Relaxed point defects in CdGeCu2Te2Se2 (Fmm2)

Each is one defect in a periodic cell, named by the atoms that it adds and removes. Nearby atoms may have rearranged, and its site needn't be the most stable one. Unless it was free, the lattice is the bulk crystal's, which may come from another functional.

Cu in place of one Cd atom (Cd11Cu25Ge12Se24Te24, charge -1), relaxed in r2SCAN+rVV10:
96
Lattice="12.6767 0 5.7197 0 -8.407 11.4394 0 -8.407 -11.4394" pbc="T T T"
Te 2.021 -8.416 -9.852
Cd 4.247 -8.408 -5.711
Cu 12.668 -8.417 -5.705
Ge 0.007 -8.41 -5.631
Ge 8.53 -8.402 -5.619
Te 10.646 -8.4 -4.126
Te 2.196 -12.644 -3.992
Te 2.025 -8.396 -3.991
Te 6.478 -8.403 -4.013
Te 2.199 -4.165 -3.996
Cu 2.116 -10.526 -2.6
Cu 6.347 -10.511 -2.607
Cu 10.563 -10.439 -2.62
Cu 10.56 -6.366 -2.616
Cu 2.112 -6.273 -2.586
Cu 6.348 -6.296 -2.607
Se 0.008 -10.742 -1.416
Se 8.462 -10.684 -1.435
Se 4.233 -10.338 -1.43
Se 12.675 -10.324 -1.415
Se 4.232 -6.482 -1.428
Se 12.674 -6.497 -1.416
Se 0.004 -6.078 -1.414
Se 8.463 -6.132 -1.432
Se 0.002 -2.095 -1.304
Cd 4.21 -12.631 -0.008
Cd 8.464 -8.41 -0.008
Cd 4.213 -4.195 -0.006
Cd 12.671 -4.212 -0.002
Ge 0.004 -4.11 0.05
Ge 8.473 -12.608 0.073
Ge 4.23 -8.41 0.058
Ge 8.473 -4.209 0.078
Te 2.005 -12.641 1.71
Te 6.441 -12.62 1.697
Te 10.48 -12.638 1.737
Te 2.202 -8.413 1.684
Te 6.245 -8.396 1.706
Te 10.668 -8.406 1.73
Te 2.007 -4.178 1.712
Te 6.439 -4.175 1.701
Te 10.482 -4.162 1.74
Cu 2.107 -14.786 3.098
Cu 6.341 -14.717 3.147
Cu 2.112 -10.52 3.106
Cu 6.344 -10.513 3.107
Cu 10.575 -10.526 3.143
Cu 2.114 -6.305 3.102
Cu 6.342 -6.282 3.115
Cu 10.571 -6.283 3.136
Cu 2.108 -2.042 3.104
Cu 10.603 -14.747 3.173
Cu 6.34 -2.082 3.165
Cu 10.62 -2.056 3.185
Se 8.457 -14.907 4.299
Se 4.209 -14.544 4.285
Se 4.225 -10.699 4.283
Se -0.001 -10.336 4.284
Se 8.45 -10.336 4.294
Se 0 -6.486 4.283
Se 8.448 -6.482 4.295
Se 4.225 -6.125 4.283
Se 4.206 -2.277 4.297
Se 8.467 -1.901 4.3
Se 12.659 -14.723 4.418
Cd 8.455 -12.631 5.716
Cd 4.215 -8.416 5.702
Cd 12.671 -8.412 5.667
Cd 8.457 -4.185 5.712
Ge 12.674 -12.708 5.771
Ge 4.213 -12.617 5.791
Ge 8.442 -8.41 5.787
Ge 4.209 -4.209 5.793
Te 6.238 -12.586 7.43
Te 10.666 -12.636 7.427
Te 2.007 -8.398 7.421
Te 6.425 -8.4 7.431
Te 10.474 -8.403 7.413
Te 6.237 -4.214 7.427
Te 10.669 -4.172 7.426
Cu 10.568 -10.518 8.823
Cu 10.568 -6.291 8.823
Cu 2.059 -10.48 8.898
Cu 6.333 -10.491 8.885
Cu 2.036 -6.324 8.912
Cu 6.332 -6.304 8.887
Se 8.458 -10.698 10.013
Se 4.208 -10.316 10.023
Se 4.199 -6.508 10.022
Se 8.461 -6.123 10.014
Cd 8.401 -8.414 11.433
Cd 12.671 -4.205 11.436
Ge 4.142 -8.414 11.545
Ge 12.666 -8.411 11.499
Te 10.637 -8.406 13.125
Te 6.193 -8.403 13.154
